Relaxed surfaces of Zr3GaO (Cmcm)

Miller indices refer to the conventional cell with roughly a = 3.5 Å, b = 11.2 Å, c = 8.8 Å. A slab's termination, or an adsorbate's site, needn't be the most stable one. Unless it was free, the lattice is the bulk crystal's, which may come from another functional.

A (132) slab (10 Ga, 10 O and 30 Zr atoms), relaxed in r2SCAN:
50
Lattice="7.6483 0 0 -2.8939 10.088 0 0 0 25.2628" pbc="T T F"
Ga 3.336 1.716 7.575
Zr 0.596 1.634 7.793
Zr 4.42 8.559 7.931
O 0.013 3.778 8.165
Zr 2.23 4.211 8.322
Zr 5.443 3.274 8.394
O 2.369 8.809 8.393
Ga 4.526 5.923 8.662
Zr 0.169 9.096 8.681
Zr -0.412 5.773 9.068
Zr 5.699 0.415 9.649
Zr 2.306 7.234 9.919
Ga 0.855 0.182 9.959
Zr 2.973 1.957 10.375
O 0.011 7.502 10.413
O 5.244 2.499 10.469
Zr -0.125 2.964 10.467
Zr 5.392 7.706 10.819
Ga 2.041 4.652 11.015
Zr 4.809 4.597 11.16
Zr 0.455 9.195 11.848
Ga 3.229 9.094 12.03
Zr -0.117 6.009 12.224
O 2.894 1.196 12.631
Zr 5.155 1.694 12.579
O 5.271 6.24 12.631
Zr 0.633 0.698 12.684
Zr 3.01 6.471 13.039
Ga -0.335 3.386 13.233
Zr 2.439 3.285 13.415
Zr -1.915 7.883 14.103
Ga 0.853 7.828 14.248
Zr 5.15 4.774 14.444
Zr 3.019 9.516 14.795
O -2.35 9.981 14.794
Zr 2.815 0.435 14.888
O 2.882 4.978 14.85
Ga 4.933 2.209 15.304
Zr 0.588 5.246 15.344
Zr 0.089 1.977 15.614
Zr 3.306 6.707 16.195
Zr 2.725 3.384 16.582
Ga -1.632 6.557 16.601
O 0.525 3.671 16.87
Zr 0.664 8.269 16.941
Zr -2.549 9.206 16.869
O 2.881 8.702 17.098
Zr 6.122 3.921 17.332
Zr 5.192 0.758 17.47
Ga 2.452 0.675 17.688

A (023) slab (16 Ga, 16 O and 48 Zr atoms), relaxed in r2SCAN:
80
Lattice="6.963 0 0 1.7408 18.8919 0 0 0 25.3066" pbc="T T F"
O 1.741 17.061 7.785
Ga 3.611 13.507 8.158
Ga 6.835 13.506 8.156
Zr 3.39 18.031 8.534
Zr 7.054 18.033 8.533
Zr 1.74 4.464 8.576
Zr 5.224 4.508 8.606
Zr 5.221 8.424 8.745
Zr 1.741 8.481 8.737
O 3.483 9.882 8.735
O 6.961 9.882 8.736
Zr 3.479 1.835 9.025
Zr 1.741 11.487 9.03
Zr 1.741 15.357 9.024
Zr 6.967 1.795 9.095
Zr 5.222 11.398 9.067
Zr 5.223 15.539 9.177
Ga 3.456 6.413 9.433
Ga 6.989 6.414 9.433
O 1.734 2.933 10.119
O 5.23 2.932 10.105
Ga 5.223 18.363 10.695
Ga 1.739 18.412 10.792
Zr 3.48 9.489 11.032
Zr 6.965 9.481 11.027
Zr 3.481 13.388 11.036
Zr 6.962 13.398 11.031
Zr 3.481 4.061 11.131
Zr 6.964 4.071 11.151
O 1.745 14.909 11.294
O 5.218 14.929 11.33
Zr 1.741 6.79 11.592
Zr 5.222 6.794 11.573
Zr 3.457 16.395 11.651
Zr 6.987 16.394 11.658
Zr 1.758 1.417 11.754
Zr 5.204 1.414 11.752
Ga 1.734 11.417 11.968
Ga 5.229 11.418 11.98
O 3.488 7.909 12.654
O 6.956 7.907 12.653
Ga 1.748 4.399 13.339
Ga 5.215 4.399 13.326
Zr 1.724 14.399 13.553
Zr 5.24 14.402 13.554
Zr 5.198 18.314 13.649
Zr 1.74 9.026 13.714
Zr 5.223 9.023 13.734
Zr 1.765 18.313 13.655
O 1.737 0.908 14.012
O 5.226 0.887 13.976
Zr 3.481 11.745 14.156
Zr 6.963 11.755 14.176
Zr 3.482 2.418 14.276
Zr 6.963 2.428 14.271
Zr 3.48 6.335 14.279
Zr 6.965 6.327 14.275
Ga 3.483 16.296 14.514
Ga 6.962 16.345 14.611
O 1.748 12.883 15.188
O 5.215 12.885 15.202
Ga 3.456 9.402 15.873
Ga 6.989 9.403 15.874
Zr 5.221 0.277 16.13
Zr 5.222 4.418 16.239
Zr 3.478 14.021 16.212
Zr 1.741 0.459 16.283
Zr 1.74 4.329 16.277
Zr 6.965 13.982 16.282
O 3.483 5.934 16.571
O 6.961 5.934 16.571
Zr 1.74 7.335 16.569
Zr 5.223 7.393 16.562
Zr 5.221 11.308 16.7
Zr 1.741 11.352 16.731
Zr 1.833 16.677 16.773
Zr 5.131 16.675 16.773
Ga 6.834 2.309 17.148
Ga 3.61 2.31 17.151
O 3.482 17.647 17.522

A (133) slab (12 Ga, 12 O and 36 Zr atoms), relaxed in r2SCAN with the first 25 atoms held:
60
Lattice="7.6483 0 0 -0.5167 11.5809 0 0 0 26.8099" pbc="T T F"
Zr 2.823 9.593 11.327
Ga 2.065 3.643 11.508
O 0 6.553 11.492
Ga 5.583 9.463 11.475
Zr 4.825 3.513 11.656
Zr 5.382 6.708 11.979
Zr 0.111 11.002 12.359
O 2.377 11.505 12.448
Zr 5.16 0.428 12.538
Zr -0.111 4.722 12.918
Zr 0.446 7.917 13.24
Ga 7.336 1.967 13.422
O 5.271 4.877 13.405
Ga 3.206 7.787 13.388
Zr 2.448 1.837 13.57
Zr 3.005 5.032 13.892
Zr 5.382 9.326 14.272
O 0 9.829 14.362
Zr 2.266 10.333 14.451
Zr 5.16 3.046 14.831
Zr 5.717 6.241 15.153
Ga 4.959 0.291 15.335
O 2.894 3.201 15.318
Ga 0.829 6.111 15.301
Zr 0.071 0.161 15.483
Ga 3.328 1.404 7.525
Zr 0.634 1.371 7.82
O 4.424 9.736 7.964
Zr 2.457 10.253 8.281
O 0.021 3.331 8.582
Zr 5.436 2.748 8.682
Zr 2.267 3.728 8.788
Zr 4.579 8.078 9.201
Zr 5.178 11.223 9.29
Ga 4.55 5.304 9.464
O 2.402 8.317 9.536
Ga 0.257 11.046 9.659
Zr 7.25 5.114 9.817
Zr 0.177 8.306 10.132
Zr 2.983 1.085 10.364
O 5.255 1.554 10.546
Zr 7.522 2.079 10.653
Zr 2.334 6.407 10.87
Zr 0.561 3.355 15.938
Zr 3.025 7.701 16.168
O 5.307 8.195 16.252
Zr -0.07 8.669 16.417
Zr 2.734 1.459 16.69
Zr 3.281 4.665 16.988
Ga 2.121 10.303 17.162
O 0.495 1.448 17.261
Ga 5.987 4.459 17.335
Zr 4.872 10.113 17.43
Zr 5.98 1.71 17.588
Zr 0.616 6.041 18.028
Zr 5.117 7.005 18.131
O 2.862 6.444 18.232
Zr -0.097 11.092 18.485
Zr 2.249 8.394 19.003
Ga 7.188 8.413 19.27

A (112) slab (16 Ga, 16 O and 48 Zr atoms), relaxed in r2SCAN:
80
Lattice="11.1522 0 0 -2.1737 11.5018 0 0 0 25.5697" pbc="T T F"
O 3.371 0.946 7.809
O 8.864 0.702 7.907
Ga -0.438 3.842 8.062
Ga -1.627 9.388 8.108
Zr 1.901 2.319 8.331
Zr 0.82 8.162 8.344
Zr 5.065 1.551 8.766
Zr 8.285 2.468 8.819
Zr 4 7.266 8.772
Zr 7.072 8.181 8.815
Zr 10.66 0.355 8.899
Zr 6.424 5.178 9.035
Zr 9.492 6.176 8.952
Zr 5.462 10.923 8.961
Ga 2.976 9.75 9.299
Zr 0.482 11.055 9.307
Ga 3.952 4.031 9.371
Zr 1.456 5.399 9.469
O 1.19 1.299 10.149
O 6.844 1.269 10.167
O 5.705 7.01 10.203
O 0.108 7.082 10.167
Zr -0.233 2.993 10.803
Ga 8.506 4.409 10.83
Ga 7.44 10.114 10.79
Zr -1.289 8.74 10.858
Zr 2.95 2.183 11.3
Zr 1.888 8.01 11.266
Zr 6.047 3.116 11.361
Zr 4.962 8.859 11.361
Zr 5.407 0.094 11.528
Zr 8.496 0.969 11.643
Zr 4.279 5.836 11.587
Zr 7.405 6.784 11.632
Zr 0.484 0.249 12.044
Ga 1.821 4.611 12.121
Zr -0.619 6.025 12.065
Ga 0.761 10.413 12.091
O 4.643 1.92 12.795
O 10.213 1.918 12.766
O 3.532 7.689 12.775
O 9.114 7.691 12.803
Ga 6.354 4.998 13.448
Zr 8.794 3.584 13.505
Zr 7.691 9.36 13.526
Ga 5.241 10.698 13.479
Zr 0.77 2.825 13.937
Zr -0.321 8.64 13.927
Zr 3.896 3.773 13.982
Zr 2.768 9.515 14.041
Zr 3.214 0.75 14.209
Zr 2.128 6.493 14.208
Zr 6.287 1.599 14.304
Zr 5.226 7.426 14.27
Zr 9.464 0.869 14.712
Ga -0.331 5.2 14.74
Zr 8.408 6.616 14.766
Ga -1.439 10.997 14.78
O 8.067 2.527 15.403
O 2.47 2.599 15.366
O 1.331 8.34 15.403
O 6.986 8.31 15.42
Zr 6.719 4.21 16.101
Ga 4.223 5.578 16.199
Zr 5.519 10.056 16.263
Ga 3.026 11.361 16.27
Zr 1.752 4.431 16.535
Zr 9.836 3.433 16.618
Zr 0.54 10.188 16.608
Zr 8.667 9.254 16.67
Zr 1.104 1.428 16.754
Zr 4.175 2.343 16.798
Zr -0.109 7.141 16.751
Zr 3.11 8.058 16.804
Zr 7.355 1.447 17.226
Zr 6.274 7.29 17.239
Ga 9.802 0.221 17.462
Ga 8.613 5.767 17.508
O -0.689 8.907 17.663
O 4.804 8.663 17.76

A (113) slab (20 Ga, 20 O and 60 Zr atoms), relaxed in r2SCAN:
100
Lattice="11.7054 0 0 -2.7462 13.2411 0 0 0 25.9343" pbc="T T F"
O 8.885 13.019 7.879
Zr 7.388 9.316 8.136
Zr 1.34 9.411 8.138
Zr 8.572 6.419 8.246
Zr 2.694 6.501 8.252
Ga -1.374 8.655 8.334
Ga 4.657 8.596 8.44
Ga 3.245 2.09 8.483
Ga 8.968 2.118 8.491
Zr -1.778 11.409 8.633
Zr 3.979 11.246 8.696
Zr 1.168 12.55 8.717
Zr 7.051 12.569 8.722
O 6.842 5.346 8.794
O 0.979 5.39 8.797
Zr -0.841 4.213 9.124
Zr 5.007 4.231 9.128
Zr 6.388 1.213 9.225
Zr 0.601 1.286 9.15
O 2.072 10.721 9.774
O 7.942 10.74 9.772
Zr 0.346 7.082 10.03
Zr 6.274 7.001 10.109
Zr 7.81 4.004 10.222
Zr 1.973 4.056 10.207
O 0.01 2.842 10.723
O 5.85 2.834 10.721
Ga 3.737 6.16 10.778
Ga 9.547 6.151 10.784
Zr 2.965 8.835 10.775
Zr 8.822 8.858 10.794
Zr 5.96 10.107 10.808
Ga 5.192 12.813 10.797
Ga -0.658 12.852 10.791
Zr 0.116 10.139 10.854
Zr 9.81 1.636 11.17
Zr 3.939 1.663 11.222
Zr 2.65 12.023 11.479
Zr 8.53 12.008 11.492
O 1.025 8.239 11.883
O 6.899 8.239 11.909
Zr -0.541 4.443 12.251
Zr 5.302 4.433 12.262
Zr 0.877 1.586 12.462
Zr 6.732 1.579 12.455
Ga 2.689 3.694 12.924
Ga 8.561 3.681 12.903
Zr 1.935 6.403 12.945
O 4.817 0.362 12.967
O 10.67 0.362 12.967
Zr 7.778 6.389 12.977
Zr -0.89 7.577 12.957
Zr 4.953 7.563 12.989
Ga -1.673 10.285 13.031
Ga 4.199 10.272 13.011
Zr 0.157 12.387 13.48
Zr 6.011 12.38 13.473
Zr 1.586 9.533 13.672
Zr 7.43 9.523 13.683
O -0.011 5.726 14.026
O 5.863 5.726 14.051
Zr 10.064 1.958 14.442
Zr 4.238 1.943 14.455
Zr 2.949 12.303 14.713
Zr 8.784 12.329 14.764
Ga 7.546 1.114 15.144
Ga 1.696 1.153 15.137
Zr 6.773 3.827 15.08
Zr 0.928 3.858 15.126
Zr 9.772 5.108 15.14
Zr 3.923 5.13 15.16
Ga 3.151 7.806 15.156
Ga 9.047 7.815 15.15
O 1.038 11.132 15.213
O 6.878 11.124 15.211
Zr 4.915 9.91 15.727
Zr -0.922 9.962 15.712
Zr 0.614 6.964 15.825
Zr 6.542 6.884 15.904
O 4.816 3.245 16.16
O 10.652 3.226 16.162
Zr 0.5 12.753 16.709
Zr 1.881 9.735 16.807
Zr 7.729 9.753 16.811
Zr 6.287 12.68 16.784
O 0.046 8.619 17.14
O 5.909 8.576 17.137
Zr -0.163 1.397 17.212
Zr 5.72 1.416 17.217
Zr 2.909 2.72 17.238
Zr 8.666 2.557 17.301
Ga -2.08 11.848 17.444
Ga 2.232 5.37 17.494
Ga 3.643 11.876 17.451
Ga 8.262 5.311 17.6
Zr 4.195 7.465 17.682
Zr 10.021 7.547 17.689
Zr 5.548 4.555 17.796
Zr -0.5 4.65 17.798
O 9.708 0.947 18.056

A (023) slab (8 Ga, 8 O and 24 Zr atoms), relaxed in r2SCAN with the first 18 atoms held:
40
Lattice="3.4815 0 0 1.7408 18.8919 0 0 0 24.6474" pbc="T T F"
Ga 1.741 18.387 10.736
Zr 3.482 9.454 11.002
Zr 3.482 4.057 11.145
Zr 3.482 13.364 11.073
O 1.741 14.875 11.365
Zr 1.741 6.801 11.585
Zr 1.741 1.404 11.728
Zr 3.482 16.386 11.657
Ga 1.741 11.363 11.994
O 3.482 7.908 12.653
Ga 1.741 4.454 13.313
Zr 1.741 14.412 13.579
Zr 1.741 18.322 13.65
Zr 1.741 9.015 13.722
O 1.741 0.941 13.942
Zr 3.482 2.452 14.234
Zr 3.482 11.759 14.162
Zr 3.482 6.362 14.304
O 1.741 17.067 7.803
Ga 3.482 13.448 8.2
Zr 3.482 17.906 8.483
Zr 1.741 4.509 8.57
Zr 1.741 8.428 8.715
O 3.482 9.853 8.719
Zr 3.482 1.889 9.042
Zr 1.741 11.417 9.07
Zr 1.741 15.358 9.128
Ga 3.482 6.415 9.447
O 1.741 2.928 10.103
Ga 3.482 16.357 14.598
O 1.741 12.892 15.215
Ga 3.482 9.403 15.873
Zr 1.741 0.347 16.14
Zr 1.741 4.374 16.258
Zr 3.482 14.035 16.276
O 3.482 5.933 16.586
Zr 1.741 7.369 16.591
Zr 1.741 11.34 16.717
Zr 1.741 16.679 16.776
Ga 3.482 2.281 17.12

A (011) slab (6 Ga, 6 O and 18 Zr atoms), relaxed in r2SCAN with the first 10 atoms held:
30
Lattice="3.4815 0 0 0 14.1698 0 0 0 24.6159" pbc="T T F"
Zr 1.741 7.382 10.935
O 1.741 1.729 11.497
Ga 0 5.246 11.477
O 0 8.814 11.497
Ga 0 12.382 11.517
Zr 1.741 10.247 12.059
Zr 0 2.624 12.749
Zr 1.741 14.079 12.84
Zr 0 7.957 13.59
Zr 1.741 5.242 13.681
Zr 0 2.982 7.734
Ga 1.741 0.897 8.047
O 1.741 4.391 8.023
Ga 1.741 7.987 8.119
O 0 11.522 8.402
Zr 0 5.836 8.616
Zr 1.741 12.359 9.138
Zr 0 9.679 9.399
Zr 1.741 3.572 10.174
Zr 0 0.88 10.255
Zr 0 11.793 14.318
O 0 6.149 14.918
Ga 1.741 9.682 14.942
O 1.741 13.169 14.93
Ga 1.741 2.541 14.962
Zr 0 0.382 15.425
Zr 0 4.332 16.113
Zr 1.741 7.066 16.146
Zr 1.741 12.002 16.904
Zr 0 9.541 17.141

A (131) slab (20 Ga, 20 O and 60 Zr atoms), relaxed in r2SCAN:
100
Lattice="9.3813 0 0 -3.8761 14.7973 0 0 0 27.2082" pbc="T T F"
O 0.142 0.418 7.763
Zr -0.235 2.378 8.068
Zr -2.057 9.748 8.074
Ga -1.073 12.284 8.442
Ga 0.871 4.889 8.458
Zr 2.017 0.133 8.605
Ga 5.448 4.655 8.622
Ga 3.483 12.001 8.57
O 4.047 1.063 8.673
Zr 3.143 6.428 8.703
Zr 0.079 7.525 8.682
O 2.11 8.468 8.68
Zr 1.217 13.814 8.653
Zr 1.026 10.464 8.903
Zr 2.958 3.093 8.952
Zr 5.997 1.995 9.115
Zr 4.082 9.394 9.062
Zr 4.44 14.55 9.435
Zr 6.34 7.21 9.593
O 6.141 9.514 9.931
O 8.083 2.132 9.95
Zr 5.933 11.793 10.25
Zr 7.875 4.429 10.299
Zr 0.715 2.161 11.004
Zr -1.222 9.561 10.963
Zr 3.782 1.11 11.063
Zr 1.855 8.509 11.073
O 0.792 10.584 11.141
Ga -2.532 14.271 11.14
O 2.724 3.189 11.18
Zr 1.705 5.265 11.239
Ga -0.586 6.881 11.215
Ga 4.121 6.864 11.231
Zr -0.219 12.656 11.201
Ga 2.201 14.289 11.161
Zr 2.853 11.588 11.308
Zr 4.788 4.171 11.355
Zr 7.066 1.99 12.036
Zr 5.113 9.384 12.04
O 4.865 11.639 12.336
O 6.807 4.239 12.378
Zr 6.533 6.516 12.78
Zr 4.611 13.912 12.751
Zr -2.484 11.738 13.345
Zr -0.549 4.332 13.404
Zr 0.571 10.637 13.436
Zr 2.513 3.239 13.478
Ga 0.084 1.612 13.602
Ga 4.776 1.584 13.606
O 1.464 5.294 13.625
Ga -1.852 9.022 13.586
Ga 2.835 8.972 13.622
O -0.481 12.699 13.583
Zr -1.53 14.755 13.73
Zr 0.412 7.356 13.773
Zr 1.532 13.661 13.804
Zr 3.467 6.255 13.864
Zr 3.831 11.478 14.428
Zr 5.754 4.081 14.457
O 3.558 13.755 14.831
O 5.499 6.354 14.873
Zr 7.175 1.206 15.172
Zr 5.252 8.609 15.168
Zr 7.511 6.405 15.9
Zr 5.577 13.823 15.853
O 2.135 0.007 16.029
Ga 8.164 3.704 16.048
Zr 1.202 5.338 16.007
Ga 1.569 11.112 15.993
Ga 6.243 11.129 15.977
Zr -0.722 12.729 15.969
Zr 1.077 2.086 16.145
Ga 3.515 3.722 16.068
O 0.191 7.409 16.067
Zr -0.872 9.485 16.136
Zr 4.144 1.035 16.204
Zr 2.205 8.433 16.245
Zr 2.49 13.564 16.909
Zr 4.431 6.2 16.959
O 6.158 1.064 17.258
O 4.223 8.48 17.278
Zr 4.025 10.784 17.616
Zr 5.924 3.443 17.773
Zr 8.244 1.201 18.093
Zr 6.283 8.599 18.146
Zr 1.902 0.103 18.256
Zr -0.043 7.53 18.306
O 0.813 2.133 18.535
O -1.127 9.526 18.528
Zr 0.904 10.468 18.526
Zr -2.16 11.565 18.506
Zr 2.842 3.063 18.603
Zr -0.233 4.18 18.556
Ga 6.882 5.993 18.638
Ga 4.917 13.339 18.586
Ga 2.057 5.71 18.766
Ga 0.112 13.105 18.75
Zr 5.094 0.818 19.14
Zr 3.04 8.245 19.134
O 4.717 2.778 19.446
